Relaxed structures from a DFT study of an adlayer of CH3O on Si-terminated tetragonal WSi2(112)

They can include metastable forms and reference structures, such as a clean host or a free molecule. Learned potentials proposed many of the starting structures, and made any amorphous part.

A slab (C10H30O10Si60W24), relaxed in rev-vdW-DF2 with the first 48 atoms held:
134
Lattice="12.8777 0 0 -3.2607 9.6582 0 0 0 25" pbc="T T F"
Si 3.079 3.092 6
Si 9.518 3.092 6
Si -0.154 6.311 6
Si 6.285 6.311 6
Si 3.051 9.531 6
Si 9.49 9.531 6
Si 5.51 2.3 6.67
Si 11.949 2.3 6.67
Si 2.276 5.519 6.67
Si 8.715 5.519 6.67
Si -0.957 8.739 6.67
Si 5.482 8.739 6.67
W 1.479 1.485 7.322
W 7.918 1.485 7.322
W 4.685 4.705 7.322
W 11.124 4.705 7.322
W 1.451 7.924 7.322
W 7.89 7.924 7.322
Si 3.887 0.671 7.973
Si 10.326 0.671 7.973
Si 0.654 3.89 7.973
Si 7.093 3.89 7.973
Si 3.86 7.109 7.973
Si 10.299 7.109 7.973
Si 3.085 3.098 8.643
Si 9.524 3.098 8.643
Si -0.148 6.317 8.643
Si 6.29 6.317 8.643
Si 3.057 9.537 8.643
Si 9.496 9.537 8.643
W 5.493 2.283 9.294
W 11.932 2.283 9.294
W 2.26 5.503 9.294
W 8.699 5.503 9.294
W -0.973 8.722 9.294
W 5.465 8.722 9.294
Si 1.462 1.468 9.946
Si 7.901 1.468 9.946
Si 4.668 4.688 9.946
Si 11.107 4.688 9.946
Si 1.435 7.907 9.946
Si 7.874 7.907 9.946
Si 3.893 0.676 10.616
Si 10.332 0.676 10.616
Si 0.66 3.896 10.616
Si 7.099 3.896 10.616
Si 3.866 7.115 10.616
Si 10.304 7.115 10.616
W 9.508 3.087 11.22
W 6.265 6.307 11.225
W 3.077 3.086 11.251
W -0.146 6.332 11.309
W 3.06 9.523 11.271
W 9.486 9.527 11.259
Si 5.512 2.311 11.885
Si 11.941 2.304 11.872
Si -0.971 8.712 11.92
Si 5.488 8.725 11.872
Si 2.274 5.51 12.003
Si 8.696 5.526 11.983
Si 1.481 7.948 12.646
Si 1.435 1.48 12.73
Si 11.048 4.654 12.705
Si 7.888 1.465 12.761
Si 4.67 4.69 12.753
Si 7.857 7.881 12.787
W 3.902 0.7 13.144
W 10.333 0.707 13.126
W 0.669 3.904 13.167
W 7.127 3.911 13.184
W 3.915 7.137 13.194
W 10.324 7.132 13.221
Si 3.104 3.051 13.827
Si 9.506 3.061 13.788
Si 6.291 6.31 13.79
Si 9.358 9.537 13.833
Si -0.345 6.171 13.907
Si 2.986 9.497 13.856
Si 5.586 2.376 14.507
Si 11.891 2.475 14.515
Si 5.511 8.88 14.466
Si -1.205 9.252 14.499
Si 1.79 5.024 15.075
O 3.163 6.122 15.091
O 9.405 6.092 15.135
Si 8.127 4.88 15.338
O 0.65 6.362 15.463
H 4.762 5.078 15.949
H 8.208 1.929 16.028
H 1.726 8.036 16.102
O 5.461 8.825 16.142
O 11.717 2.215 16.158
O 5.543 2.361 16.182
C 4.117 5.941 16.175
H -2.188 7.271 16.233
O -1.264 9.511 16.17
C 10.179 6.314 16.337
H 4.713 6.852 16.256
H 2.175 2.393 16.394
O 8.954 3.852 16.408
O 7.143 5.713 16.435
H 10.923 5.514 16.458
C 0.944 7.363 16.479
H 10.493 0.207 16.588
O 1.823 4.445 16.637
H 9.564 9.236 16.55
H 4.244 0.784 16.662
H 0.034 7.929 16.691
H 5.996 0.475 16.944
C 8.521 2.578 16.866
H 7.267 8.089 16.878
C 6.647 8.998 16.933
C 5.195 1.237 16.988
H -0.264 3.913 17.008
C 2.402 3.228 17.082
H 3.572 5.768 17.111
C -2.378 9.534 17.055
H 3.496 3.321 17.164
H 9.516 6.339 17.215
C -0.974 3.11 17.252
H 0.75 0.894 17.443
H 9.366 2.098 17.376
H 1.291 6.819 17.367
H 10.937 3.549 17.539
H 7.673 2.668 17.561
H 6.155 4.489 17.809
C 6.861 5.338 17.775
H -2.19 8.847 17.898
H 5.096 1.583 18.029
H 6.328 9.165 17.974
H -0.577 2.534 18.104
H 1.982 2.995 18.072
H 7.777 5.053 18.32
H 6.401 6.201 18.282

A slab (C10H30O10Si60W24), relaxed in rev-vdW-DF2 with the first 48 atoms held:
134
Lattice="12.8777 0 0 -3.2607 9.6582 0 0 0 25" pbc="T T F"
Si 3.079 3.092 6
Si 9.518 3.092 6
Si -0.154 6.311 6
Si 6.285 6.311 6
Si 3.051 9.531 6
Si 9.49 9.531 6
Si 5.51 2.3 6.67
Si 11.949 2.3 6.67
Si 2.276 5.519 6.67
Si 8.715 5.519 6.67
Si -0.957 8.739 6.67
Si 5.482 8.739 6.67
W 1.479 1.485 7.322
W 7.918 1.485 7.322
W 4.685 4.705 7.322
W 11.124 4.705 7.322
W 1.451 7.924 7.322
W 7.89 7.924 7.322
Si 3.887 0.671 7.973
Si 10.326 0.671 7.973
Si 0.654 3.89 7.973
Si 7.093 3.89 7.973
Si 3.86 7.109 7.973
Si 10.299 7.109 7.973
Si 3.085 3.098 8.643
Si 9.524 3.098 8.643
Si -0.148 6.317 8.643
Si 6.29 6.317 8.643
Si 3.057 9.537 8.643
Si 9.496 9.537 8.643
W 5.493 2.283 9.294
W 11.932 2.283 9.294
W 2.26 5.503 9.294
W 8.699 5.503 9.294
W -0.973 8.722 9.294
W 5.465 8.722 9.294
Si 1.462 1.468 9.946
Si 7.901 1.468 9.946
Si 4.668 4.688 9.946
Si 11.107 4.688 9.946
Si 1.435 7.907 9.946
Si 7.874 7.907 9.946
Si 3.893 0.676 10.616
Si 10.332 0.676 10.616
Si 0.66 3.896 10.616
Si 7.099 3.896 10.616
Si 3.866 7.115 10.616
Si 10.304 7.115 10.616
W -0.162 6.307 11.245
W 3.075 3.081 11.26
W 9.515 3.081 11.26
W 6.273 6.306 11.255
W 3.056 9.544 11.3
W 9.494 9.545 11.291
Si 5.497 2.277 11.912
Si 11.939 2.276 11.899
Si 2.266 5.515 11.876
Si 8.7 5.516 11.872
Si -0.966 8.738 12.002
Si 5.47 8.734 12.013
Si 1.495 1.492 12.64
Si 7.942 1.5 12.626
Si 4.635 4.691 12.731
Si 11.073 4.687 12.726
Si 1.386 7.872 12.701
Si 7.821 7.871 12.717
W 0.653 3.913 13.133
W 7.097 3.914 13.148
W 3.937 0.699 13.216
W 10.38 0.702 13.207
W 3.879 7.119 13.186
W 10.317 7.118 13.153
Si 2.944 3.084 13.832
Si 9.394 3.082 13.836
Si -0.171 6.26 13.823
Si 6.286 6.263 13.847
Si 2.889 9.406 13.877
Si 9.341 9.405 13.87
Si 11.72 2.744 14.473
Si 5.262 2.783 14.499
Si 2.205 5.711 14.504
Si 8.711 5.696 14.503
Si -1.485 8.184 15.11
Si 4.983 8.241 15.117
O 6.346 9.353 15.143
O -0.097 9.268 15.151
O 3.844 9.618 15.443
O -2.604 9.541 15.507
H 1.187 1.852 15.941
H 7.686 1.907 15.937
H 1.518 8.251 16.032
H 7.936 8.384 16.103
H 11.134 0.525 16.239
O 11.701 2.833 16.154
O 5.188 3.012 16.174
O 2.085 5.681 16.17
O 8.724 5.712 16.175
C 0.847 9.102 16.233
C 7.285 9.262 16.242
H 4.681 0.371 16.306
C 7.357 0.987 16.438
C 0.969 0.919 16.474
H 3.166 2.569 16.473
H 6.885 4.746 16.5
H 9.652 2.73 16.569
H 4.641 5.694 16.649
O -1.355 7.441 16.591
H 1.033 3.956 16.717
H 0.075 5.463 16.705
O 5.158 7.712 16.68
C 1.067 5.035 16.929
H 1.845 0.593 17.046
H 6.437 1.18 16.997
C 4.066 2.881 17.03
C 10.601 3.094 17.005
C 7.755 5.142 17.046
H 8.131 0.601 17.111
H 0.109 1.061 17.137
H 10.504 4.178 17.176
H 0.318 8.911 17.177
H 6.748 9.157 17.193
C 4.635 6.564 17.323
H 3.852 3.848 17.511
H 9.692 7.904 17.499
H 8.21 4.316 17.621
H 3.601 6.738 17.651
C -2.178 7.532 17.74
H 4.275 2.131 17.814
H 7.422 5.918 17.753
H 10.765 2.58 17.968
H 1.294 5.197 17.996
H 5.267 6.349 18.199
H 10.594 6.529 18.178
H -1.716 8.2 18.491

A slab (C10H30O10Si60W24), relaxed in rev-vdW-DF2 with the first 48 atoms held:
134
Lattice="12.8777 0 0 -3.2607 9.6582 0 0 0 25" pbc="T T F"
Si 3.079 3.092 6
Si 9.518 3.092 6
Si -0.154 6.311 6
Si 6.285 6.311 6
Si 3.051 9.531 6
Si 9.49 9.531 6
Si 5.51 2.3 6.67
Si 11.949 2.3 6.67
Si 2.276 5.519 6.67
Si 8.715 5.519 6.67
Si -0.957 8.739 6.67
Si 5.482 8.739 6.67
W 1.479 1.485 7.322
W 7.918 1.485 7.322
W 4.685 4.705 7.322
W 11.124 4.705 7.322
W 1.451 7.924 7.322
W 7.89 7.924 7.322
Si 3.887 0.671 7.973
Si 10.326 0.671 7.973
Si 0.654 3.89 7.973
Si 7.093 3.89 7.973
Si 3.86 7.109 7.973
Si 10.299 7.109 7.973
Si 3.085 3.098 8.643
Si 9.524 3.098 8.643
Si -0.148 6.317 8.643
Si 6.29 6.317 8.643
Si 3.057 9.537 8.643
Si 9.496 9.537 8.643
W 5.493 2.283 9.294
W 11.932 2.283 9.294
W 2.26 5.503 9.294
W 8.699 5.503 9.294
W -0.973 8.722 9.294
W 5.465 8.722 9.294
Si 1.462 1.468 9.946
Si 7.901 1.468 9.946
Si 4.668 4.688 9.946
Si 11.107 4.688 9.946
Si 1.435 7.907 9.946
Si 7.874 7.907 9.946
Si 3.893 0.676 10.616
Si 10.332 0.676 10.616
Si 0.66 3.896 10.616
Si 7.099 3.896 10.616
Si 3.866 7.115 10.616
Si 10.304 7.115 10.616
W 9.508 3.087 11.22
W 6.265 6.307 11.225
W 3.077 3.086 11.251
W -0.146 6.332 11.309
W 3.06 9.524 11.271
W 9.486 9.527 11.259
Si 5.512 2.311 11.885
Si 11.941 2.304 11.872
Si -0.971 8.712 11.92
Si 5.488 8.725 11.872
Si 2.274 5.51 12.003
Si 8.695 5.526 11.983
Si 1.481 7.949 12.646
Si 1.435 1.481 12.73
Si 11.047 4.654 12.705
Si 7.888 1.465 12.761
Si 4.669 4.69 12.754
Si 7.857 7.881 12.787
W 3.901 0.7 13.143
W 10.332 0.708 13.126
W 0.669 3.905 13.167
W 7.127 3.911 13.184
W 3.915 7.138 13.194
W 10.323 7.132 13.221
Si 3.104 3.051 13.827
Si 9.505 3.062 13.788
Si 6.29 6.31 13.79
Si 9.358 9.537 13.833
Si -0.347 6.171 13.908
Si 2.986 9.497 13.856
Si 5.586 2.376 14.507
Si 11.89 2.477 14.515
Si 5.512 8.881 14.466
Si -1.205 9.252 14.5
Si 1.79 5.024 15.076
O 3.161 6.124 15.091
O 9.402 6.094 15.134
Si 8.126 4.882 15.337
O 0.647 6.36 15.465
H 8.21 1.931 16.035
H 4.76 5.082 15.951
H 1.706 8.047 16.097
O 5.462 8.826 16.142
O 11.715 2.218 16.158
O 5.542 2.361 16.182
C 4.115 5.945 16.175
H -2.201 7.283 16.233
O -1.262 9.514 16.17
C 10.17 6.324 16.338
H 4.71 6.856 16.255
H 2.185 2.395 16.394
O 8.954 3.856 16.409
O 7.139 5.716 16.433
H 10.918 5.528 16.467
C 0.938 7.363 16.481
H 10.492 0.212 16.587
O 1.825 4.446 16.637
H 9.564 9.249 16.552
H 4.245 0.782 16.66
H 0.022 7.914 16.704
H 5.996 0.475 16.947
C 8.52 2.584 16.871
H 7.268 8.093 16.88
C 6.646 9.002 16.933
C 5.195 1.236 16.988
H -0.264 3.916 17.004
C 2.406 3.229 17.083
H 3.57 5.773 17.112
C -2.376 9.543 17.056
H 3.499 3.327 17.171
H 9.503 6.35 17.214
C -0.975 3.114 17.25
H 0.757 0.905 17.442
H 9.364 2.107 17.386
H 1.301 6.821 17.363
H 10.938 3.554 17.538
H 7.669 2.676 17.563
H 6.152 4.491 17.806
C 6.855 5.342 17.772
H -2.191 8.857 17.899
H 5.092 1.583 18.029
H 6.327 9.169 17.974
H -0.576 2.539 18.102
H 1.982 2.994 18.072
H 7.77 5.061 18.32
H 6.391 6.205 18.276

A slab (C12H36O12Si60W24), relaxed in rev-vdW-DF2 with the first 48 atoms held:
144
Lattice="12.8777 0 0 -3.2607 9.6582 0 0 0 25" pbc="T T F"
Si 3.079 3.092 6
Si 9.518 3.092 6
Si -0.154 6.311 6
Si 6.285 6.311 6
Si 3.051 9.531 6
Si 9.49 9.531 6
Si 5.51 2.3 6.67
Si 11.949 2.3 6.67
Si 2.276 5.519 6.67
Si 8.715 5.519 6.67
Si -0.957 8.739 6.67
Si 5.482 8.739 6.67
W 1.479 1.485 7.322
W 7.918 1.485 7.322
W 4.685 4.705 7.322
W 11.124 4.705 7.322
W 1.451 7.924 7.322
W 7.89 7.924 7.322
Si 3.887 0.671 7.973
Si 10.326 0.671 7.973
Si 0.654 3.89 7.973
Si 7.093 3.89 7.973
Si 3.86 7.109 7.973
Si 10.299 7.109 7.973
Si 3.085 3.098 8.643
Si 9.524 3.098 8.643
Si -0.148 6.317 8.643
Si 6.29 6.317 8.643
Si 3.057 9.537 8.643
Si 9.496 9.537 8.643
W 5.493 2.283 9.294
W 11.932 2.283 9.294
W 2.26 5.503 9.294
W 8.699 5.503 9.294
W -0.973 8.722 9.294
W 5.465 8.722 9.294
Si 1.462 1.468 9.946
Si 7.901 1.468 9.946
Si 4.668 4.688 9.946
Si 11.107 4.688 9.946
Si 1.435 7.907 9.946
Si 7.874 7.907 9.946
Si 3.893 0.676 10.616
Si 10.332 0.676 10.616
Si 0.66 3.896 10.616
Si 7.099 3.896 10.616
Si 3.866 7.115 10.616
Si 10.304 7.115 10.616
W 9.514 3.084 11.224
W -0.163 6.306 11.241
W 6.267 6.297 11.21
W 3.066 3.096 11.252
W 3.062 9.524 11.262
W 9.478 9.531 11.261
Si 5.517 2.308 11.879
Si 11.927 2.301 11.882
Si 2.202 5.544 12.046
Si 8.701 5.533 11.992
Si -0.944 8.655 11.951
Si 5.487 8.729 11.969
Si 11.103 4.714 12.648
Si 1.479 7.936 12.612
Si 1.434 1.488 12.716
Si 7.924 1.475 12.73
Si 4.667 4.702 12.701
Si 7.873 7.888 12.778
W 3.88 0.708 13.13
W 10.369 0.729 13.161
W 0.651 3.903 13.205
W 7.118 3.911 13.176
W 3.933 7.127 13.19
W 10.36 7.108 13.252
Si 3.065 3.05 13.81
Si 9.522 3.126 13.764
Si 6.332 6.334 13.766
Si 9.418 9.534 13.789
Si 2.905 9.604 13.791
Si 5.462 2.511 14.497
Si 11.894 2.467 14.529
Si -1.184 9.223 14.523
Si -0.702 5.806 14.642
Si 4.8 8.795 14.866
Si 1.838 5.115 15.007
O 3.294 6.059 15.076
O 6.292 9.607 15.112
O 9.189 6.146 15.178
O 0.873 6.577 15.297
Si 8.059 4.817 15.359
H 2.035 8.177 15.902
H 8.136 9.15 15.89
H 8.049 1.954 15.991
H 4.625 4.722 15.986
O 11.707 1.989 16.116
O -1.2 5.228 16.146
C 4.215 5.729 16.14
H 5.035 6.438 16.115
O 5.476 2.455 16.173
C 7.091 9.086 16.198
O -1.133 9.459 16.196
H 10.382 7.366 16.31
C 1.255 7.539 16.325
H 2.07 2.482 16.386
O 8.958 3.797 16.396
C 9.469 6.785 16.438
H 6.828 8.034 16.384
O 4.224 8.613 16.416
O 7.027 5.511 16.511
H 4.037 0.992 16.623
O 1.802 4.544 16.582
H 0.383 8.137 16.592
H 8.647 7.443 16.727
H 0.176 0.182 16.838
C 8.463 2.54 16.831
H 5.737 0.547 16.946
C 5.009 1.371 16.974
H 10.202 0.042 17.096
C 2.333 3.322 17.055
H 3.428 3.372 17.14
H 3.695 5.786 17.107
H 9.612 6.036 17.224
H 1.643 6.987 17.191
C -2.082 9.629 17.236
H 9.302 1.98 17.268
C 11.845 2.6 17.384
H -0.134 3.223 17.436
C -0.872 5.673 17.45
H 7.667 2.653 17.586
H 10.969 3.226 17.596
H -0.961 6.766 17.558
H 0.15 5.376 17.726
C 4.515 8.733 17.787
H 1.491 0.825 17.856
C 6.928 5.222 17.89
H -2.117 8.734 17.881
H 8.13 0.086 18.047
H 4.914 1.731 18.013
H 11.915 1.798 18.14
H 1.911 3.127 18.054
H 6.157 4.45 18.072
H 5.273 7.997 18.106
H -1.577 5.214 18.16
H 7.884 4.872 18.313
H 6.632 6.142 18.426
H 3.588 8.536 18.352

A slab (C12H36O12Si60W24), relaxed in rev-vdW-DF2 with the first 48 atoms held:
144
Lattice="12.8777 0 0 -3.2607 9.6582 0 0 0 25" pbc="T T F"
Si 3.079 3.092 6
Si 9.518 3.092 6
Si -0.154 6.311 6
Si 6.285 6.311 6
Si 3.051 9.531 6
Si 9.49 9.531 6
Si 5.51 2.3 6.67
Si 11.949 2.3 6.67
Si 2.276 5.519 6.67
Si 8.715 5.519 6.67
Si -0.957 8.739 6.67
Si 5.482 8.739 6.67
W 1.479 1.485 7.322
W 7.918 1.485 7.322
W 4.685 4.705 7.322
W 11.124 4.705 7.322
W 1.451 7.924 7.322
W 7.89 7.924 7.322
Si 3.887 0.671 7.973
Si 10.326 0.671 7.973
Si 0.654 3.89 7.973
Si 7.093 3.89 7.973
Si 3.86 7.109 7.973
Si 10.299 7.109 7.973
Si 3.085 3.098 8.643
Si 9.524 3.098 8.643
Si -0.148 6.317 8.643
Si 6.29 6.317 8.643
Si 3.057 9.537 8.643
Si 9.496 9.537 8.643
W 5.493 2.283 9.294
W 11.932 2.283 9.294
W 2.26 5.503 9.294
W 8.699 5.503 9.294
W -0.973 8.722 9.294
W 5.465 8.722 9.294
Si 1.462 1.468 9.946
Si 7.901 1.468 9.946
Si 4.668 4.688 9.946
Si 11.107 4.688 9.946
Si 1.435 7.907 9.946
Si 7.874 7.907 9.946
Si 3.893 0.676 10.616
Si 10.332 0.676 10.616
Si 0.66 3.896 10.616
Si 7.099 3.896 10.616
Si 3.866 7.115 10.616
Si 10.304 7.115 10.616
W 3.066 3.095 11.249
W 9.513 3.084 11.223
W -0.164 6.307 11.242
W 6.267 6.296 11.204
W 3.061 9.526 11.269
W 9.478 9.532 11.264
Si 5.52 2.305 11.881
Si 11.928 2.296 11.888
Si -0.939 8.664 11.923
Si 2.196 5.541 12.049
Si 8.698 5.536 11.983
Si 5.481 8.727 11.979
Si 1.485 7.939 12.618
Si 1.43 1.481 12.732
Si 7.926 1.48 12.708
Si 4.666 4.699 12.693
Si 11.099 4.713 12.652
Si 7.871 7.894 12.779
W 3.882 0.704 13.124
W 10.361 0.728 13.169
W 0.65 3.907 13.218
W 7.123 3.919 13.179
W 3.928 7.113 13.187
W 10.365 7.117 13.233
Si 3.05 3.036 13.805
Si 9.505 3.121 13.759
Si 6.33 6.345 13.756
Si 9.408 9.532 13.808
Si 2.915 9.615 13.815
Si 11.838 2.534 14.525
Si 5.434 2.565 14.493
Si -1.159 9.123 14.463
Si -0.692 5.841 14.618
Si 4.774 8.719 14.898
Si 1.825 5.051 15.081
O 3.288 5.969 15.087
O 9.237 6.233 15.106
O 6.239 9.595 15.11
Si 8.11 4.908 15.324
O 0.892 6.545 15.352
H 2.006 8.227 15.815
H 5.165 6.13 15.933
H 8.366 1.997 16.123
O 11.545 2.155 16.113
O -1.256 5.305 16.111
C 4.216 5.653 16.148
H 8.015 9.506 16.142
O 5.394 2.463 16.172
H 4.377 4.569 16.205
O -1.173 9.202 16.163
C 9.407 6.984 16.329
C 1.308 7.549 16.318
H -2.549 7.561 16.255
H 1.286 1.459 16.431
O 9.016 3.957 16.406
O 7.052 5.611 16.445
C 6.954 9.367 16.352
H 8.555 7.651 16.458
O 4.349 8.432 16.488
H 4.322 0.713 16.582
O 1.825 4.264 16.561
H 3.392 2.226 16.701
H 0.433 8.097 16.669
H 6.745 8.352 16.713
C 1.328 0.471 16.92
C 4.377 1.769 16.888
C 8.46 2.759 16.919
H 6.784 0.619 17.041
H 0.296 0.108 17.058
H 9.902 0.453 17.094
H 3.844 6.051 17.099
H 1.819 7.049 17.149
H 9.467 6.304 17.186
H -0.042 3.257 17.302
C 11.913 2.672 17.37
H 7.458 2.909 17.352
C -0.975 5.786 17.408
H -1.058 6.881 17.484
C 3.925 9.353 17.482
H 9.135 2.376 17.701
H 0.028 5.489 17.741
H 11.106 3.31 17.754
C 6.99 5.492 17.849
H 1.798 0.579 17.913
C 2.197 4.38 17.923
H 4.612 1.833 17.963
H 12.06 1.825 18.067
H 3.235 4.049 18.078
H 6.168 4.809 18.138
H -1.707 5.347 18.105
H 3.135 8.876 18.087
H 4.761 9.609 18.156
H 7.929 5.106 18.278
H 2.1 5.406 18.314
H 6.786 6.485 18.288
H 1.537 3.728 18.519

A slab (C12H36O12Si60W24), relaxed in rev-vdW-DF2 with the first 48 atoms held:
144
Lattice="12.8777 0 0 -3.2607 9.6582 0 0 0 25" pbc="T T F"
Si 3.079 3.092 6
Si 9.518 3.092 6
Si -0.154 6.311 6
Si 6.285 6.311 6
Si 3.051 9.531 6
Si 9.49 9.531 6
Si 5.51 2.3 6.67
Si 11.949 2.3 6.67
Si 2.276 5.519 6.67
Si 8.715 5.519 6.67
Si -0.957 8.739 6.67
Si 5.482 8.739 6.67
W 1.479 1.485 7.322
W 7.918 1.485 7.322
W 4.685 4.705 7.322
W 11.124 4.705 7.322
W 1.451 7.924 7.322
W 7.89 7.924 7.322
Si 3.887 0.671 7.973
Si 10.326 0.671 7.973
Si 0.654 3.89 7.973
Si 7.093 3.89 7.973
Si 3.86 7.109 7.973
Si 10.299 7.109 7.973
Si 3.085 3.098 8.643
Si 9.524 3.098 8.643
Si -0.148 6.317 8.643
Si 6.29 6.317 8.643
Si 3.057 9.537 8.643
Si 9.496 9.537 8.643
W 5.493 2.283 9.294
W 11.932 2.283 9.294
W 2.26 5.503 9.294
W 8.699 5.503 9.294
W -0.973 8.722 9.294
W 5.465 8.722 9.294
Si 1.462 1.468 9.946
Si 7.901 1.468 9.946
Si 4.668 4.688 9.946
Si 11.107 4.688 9.946
Si 1.435 7.907 9.946
Si 7.874 7.907 9.946
Si 3.893 0.676 10.616
Si 10.332 0.676 10.616
Si 0.66 3.896 10.616
Si 7.099 3.896 10.616
Si 3.866 7.115 10.616
Si 10.304 7.115 10.616
W 3.066 3.092 11.235
W 9.511 3.092 11.232
W -0.167 6.308 11.237
W 6.276 6.3 11.219
W 3.073 9.542 11.321
W 9.491 9.519 11.259
Si 5.514 2.301 11.911
Si 11.943 2.298 11.876
Si -0.949 8.659 11.947
Si 5.47 8.737 11.884
Si 2.213 5.545 12.044
Si 8.708 5.506 12
Si 11.097 4.709 12.616
Si 1.456 7.921 12.588
Si 1.425 1.469 12.749
Si 7.948 1.506 12.653
Si 4.629 4.684 12.74
Si 7.892 7.877 12.732
W 3.908 0.7 13.144
W 10.353 0.69 13.107
W 0.651 3.902 13.19
W 7.117 3.913 13.203
W 3.918 7.169 13.185
W 10.345 7.114 13.262
Si 6.299 6.27 13.749
Si 3.035 3.045 13.786
Si 9.476 3.043 13.816
Si 9.384 9.537 13.836
Si 2.849 9.369 13.994
Si 5.843 8.613 14.446
Si 5.385 2.541 14.542
Si 11.788 2.534 14.479
Si -1.129 9.144 14.502
Si -0.755 5.74 14.632
Si 1.861 5.061 15.032
O 3.218 6.146 15.1
O 9.179 6.238 15.133
O 6.823 0.487 15.382
Si 8.057 4.887 15.371
O 0.77 6.437 15.376
H 1.196 8.367 15.945
O 11.645 2.305 16.134
O -1.426 5.287 16.099
H 4.907 6.736 16.131
O 5.974 8.527 16.119
O 4.929 2.59 16.168
H 4.589 4.974 16.151
C 4.136 5.972 16.198
O -1.285 9.233 16.187
O 8.837 3.709 16.301
C 9.321 7.075 16.3
H 10.298 7.559 16.283
H 8.525 7.836 16.294
C 0.944 7.413 16.422
H 9.38 0.926 16.503
H 3.144 1.287 16.542
O 1.936 4.222 16.462
O 6.972 5.583 16.453
H 0.8 2.242 16.575
H -0.066 0.684 16.727
H 3.535 8.533 16.714
C 3.324 9.611 16.684
C -0.149 1.775 16.877
C 6.466 9.616 16.896
H 7.565 9.625 16.897
H 5.545 0.139 16.991
H 6.822 2.676 17.033
H 0.009 7.509 16.98
C 2.682 0.437 17.067
H 1.759 7.086 17.079
H 3.604 6.104 17.151
H 9.254 6.477 17.219
C 5.764 2.809 17.293
H 7.255 0.458 17.39
C -0.913 5.138 17.401
H 0.156 5.357 17.472
H 0.216 9.537 17.595
H 10.002 2.868 17.745
C 9.177 3.591 17.671
H 5.621 3.826 17.68
H -1.067 4.107 17.744
H 1.983 0.805 17.834
C 2.288 4.182 17.827
C 6.888 5.985 17.802
H -0.331 1.972 17.949
H 3.328 3.841 17.943
H 7.173 7.042 17.918
H 6.111 9.482 17.932
H 5.485 2.093 18.085
H 9.509 4.542 18.11
H -1.451 5.824 18.085
H 5.841 5.89 18.137
H 8.321 3.213 18.259
H 1.626 3.461 18.334
H 2.171 5.156 18.334
H 7.509 5.371 18.473

A slab (C12H36O12Si60W24), relaxed in rev-vdW-DF2 with the first 48 atoms held:
144
Lattice="12.8777 0 0 -3.2607 9.6582 0 0 0 25" pbc="T T F"
Si 3.079 3.092 6
Si 9.518 3.092 6
Si -0.154 6.311 6
Si 6.285 6.311 6
Si 3.051 9.531 6
Si 9.49 9.531 6
Si 5.51 2.3 6.67
Si 11.949 2.3 6.67
Si 2.276 5.519 6.67
Si 8.715 5.519 6.67
Si -0.957 8.739 6.67
Si 5.482 8.739 6.67
W 1.479 1.485 7.322
W 7.918 1.485 7.322
W 4.685 4.705 7.322
W 11.124 4.705 7.322
W 1.451 7.924 7.322
W 7.89 7.924 7.322
Si 3.887 0.671 7.973
Si 10.326 0.671 7.973
Si 0.654 3.89 7.973
Si 7.093 3.89 7.973
Si 3.86 7.109 7.973
Si 10.299 7.109 7.973
Si 3.085 3.098 8.643
Si 9.524 3.098 8.643
Si -0.148 6.317 8.643
Si 6.29 6.317 8.643
Si 3.057 9.537 8.643
Si 9.496 9.537 8.643
W 5.493 2.283 9.294
W 11.932 2.283 9.294
W 2.26 5.503 9.294
W 8.699 5.503 9.294
W -0.973 8.722 9.294
W 5.465 8.722 9.294
Si 1.462 1.468 9.946
Si 7.901 1.468 9.946
Si 4.668 4.688 9.946
Si 11.107 4.688 9.946
Si 1.435 7.907 9.946
Si 7.874 7.907 9.946
Si 3.893 0.676 10.616
Si 10.332 0.676 10.616
Si 0.66 3.896 10.616
Si 7.099 3.896 10.616
Si 3.866 7.115 10.616
Si 10.304 7.115 10.616
W 3.065 3.093 11.242
W 9.512 3.089 11.228
W -0.165 6.308 11.236
W 6.273 6.3 11.213
W 3.077 9.537 11.321
W 9.487 9.525 11.263
Si 5.516 2.296 11.913
Si 11.936 2.304 11.878
Si 5.472 8.734 11.892
Si 2.213 5.549 12.043
Si 8.707 5.51 11.989
Si -0.946 8.657 11.982
Si 11.094 4.711 12.615
Si 1.459 7.927 12.591
Si 1.435 1.489 12.713
Si 7.948 1.501 12.658
Si 4.639 4.682 12.736
Si 7.877 7.872 12.731
W 10.359 0.69 13.122
W 3.917 0.71 13.157
W 0.638 3.909 13.18
W 7.122 3.904 13.178
W 10.323 7.111 13.237
W 3.927 7.16 13.192
Si 6.292 6.257 13.748
Si 3.039 3.072 13.796
Si 9.503 3.057 13.791
Si 9.393 9.536 13.825
Si 2.84 9.347 14.016
Si 11.852 2.468 14.528
Si 5.841 8.616 14.475
Si 5.411 2.556 14.568
Si -0.771 5.79 14.606
Si -1.187 9.347 14.569
Si 1.785 5.162 14.966
O 3.208 6.139 15.084
O 9.188 6.226 15.075
Si 8.074 4.889 15.321
O 0.758 6.586 15.255
O 6.846 0.402 15.407
H 1.985 8.006 16.013
O 11.813 2 16.134
H 4.617 4.992 16.119
O -1.306 5.185 16.076
H 8.535 7.923 16.07
O 5.981 8.417 16.137
H 8.32 2.042 16.238
O 5.382 2.84 16.214
C 4.072 5.937 16.234
C 9.274 7.119 16.194
H 10.28 7.538 16.192
O -1.151 9.636 16.236
H 2.743 2.75 16.302
O 6.928 5.577 16.342
H 4.778 6.765 16.272
C 1.091 7.479 16.343
H 0.992 2.606 16.391
H 10.26 0.539 16.519
O 8.965 4.011 16.467
O 1.719 4.556 16.522
H 0.278 8.188 16.507
C 6.632 0.003 16.755
C 1.847 3.169 16.779
H 0.129 0.128 16.908
H 3.767 8.65 16.937
H 5.566 0.036 17.018
C 8.363 2.838 17.003
C 6.605 9.316 17.041
H 3.461 5.911 17.146
H 9.106 6.59 17.142
H 1.308 6.892 17.245
H 4.106 1.546 17.267
H 7.339 3.032 17.348
C -2.109 9.655 17.288
H 7.166 0.705 17.407
C 4.786 2.401 17.418
C 11.598 2.57 17.414
H 10.79 3.304 17.375
C -1.149 5.664 17.395
H -1.149 6.764 17.451
H 7.438 8.805 17.555
H -0.373 3.059 17.793
H -0.208 5.296 17.834
C 6.848 5.62 17.75
H 5.878 9.626 17.809
H 8.969 2.492 17.853
H 1.932 3.034 17.869
H 4.224 3.233 17.868
H -2.045 8.729 17.885
H 1.387 0.841 17.953
H 10.882 5.3 17.999
H 11.336 1.749 18.104
H 5.578 2.106 18.126
H 6.002 5 18.096
H 6.669 6.659 18.073
H 7.768 5.248 18.233
